Relaxed surfaces of Ti2CdN (P63/mmc)

Miller indices refer to the conventional cell with roughly a = 3.1 Å, c = 14.1 Å. A slab's termination, or an adsorbate's site, needn't be the most stable one. Unless it was free, the lattice is the bulk crystal's, which may come from another functional.

A (0001) slab (2 Cd, 2 N and 4 Ti atoms), relaxed in RPBE with the first 4 atoms held:
8
Lattice="3.1013 0 0 -1.5507 2.6858 0 0 0 26.5108" pbc="T T F"
Cd 1.551 0.895 6.099
Ti 0 1.791 8.572
N 0 0 9.673
Ti 1.551 0.895 10.764
Cd 0 1.791 13.252
Ti 1.551 0.895 15.744
N 0 0 16.832
Ti 0 1.791 17.942

A (0001) slab with CO added as an adsorbate (1 C, 8 Cd, 8 N, 1 O and 16 Ti atoms), relaxed in RPBE with the first 16 atoms held:
34
Lattice="6.2026 0 0 -3.1013 5.3716 0 0 0 26.5108" pbc="T T F"
Cd 1.551 0.895 6.099
Cd 4.652 0.895 6.099
Cd 0 3.581 6.099
Cd 3.101 3.581 6.099
Ti 0 1.791 8.572
Ti 3.101 1.791 8.572
Ti -1.551 4.476 8.572
Ti 1.551 4.476 8.572
N 0 0 9.673
N 3.101 0 9.673
N -1.551 2.686 9.673
N 1.551 2.686 9.673
Ti 1.551 0.895 10.764
Ti 4.652 0.895 10.764
Ti 0 3.581 10.764
Ti 3.101 3.581 10.764
Cd 0 1.781 13.245
Cd -1.554 4.478 13.248
Cd 1.554 4.478 13.248
Cd 3.102 1.79 13.26
Ti 0 3.589 15.682
Ti 1.523 0.894 15.757
Ti 4.68 0.894 15.758
Ti 3.102 3.587 15.75
N -1.55 2.686 16.815
N 1.551 2.686 16.815
N 0 5.357 16.782
N -3.101 5.371 16.864
Ti 3.102 1.716 17.945
Ti -1.522 4.436 17.98
Ti 1.523 4.436 17.98
Ti 0.001 1.958 18.06
C 0.001 3.532 19.267
O 0.001 4.838 19.545

A (0001) slab with CO added as an adsorbate (1 C, 8 Cd, 8 N, 1 O and 16 Ti atoms), relaxed in RPBE with the first 16 atoms held:
34
Lattice="6.2026 0 0 -3.1013 5.3716 0 0 0 26.5108" pbc="T T F"
Cd 1.551 0.895 6.099
Cd 4.652 0.895 6.099
Cd 0 3.581 6.099
Cd 3.101 3.581 6.099
Ti 0 1.791 8.572
Ti 3.101 1.791 8.572
Ti -1.551 4.476 8.572
Ti 1.551 4.476 8.572
N 0 0 9.673
N 3.101 0 9.673
N -1.551 2.686 9.673
N 1.551 2.686 9.673
Ti 1.551 0.895 10.764
Ti 4.652 0.895 10.764
Ti 0 3.581 10.764
Ti 3.101 3.581 10.764
Cd 3.105 1.789 13.231
Cd 0.005 1.792 13.255
Cd -1.536 4.468 13.252
Cd 1.552 4.471 13.255
Ti 1.599 0.902 15.718
Ti 4.655 0.894 15.725
Ti 3.119 3.536 15.718
Ti 0.01 3.575 15.801
N -3.093 5.367 16.664
N 1.59 2.663 16.844
N 3.107 0.002 16.874
N 4.653 2.679 16.874
Ti 3.138 1.769 17.947
Ti 0.041 1.733 17.958
Ti 1.621 4.469 17.958
Ti -1.685 4.554 18.034
C -3.036 5.334 19.279
O 5.104 0.634 19.452
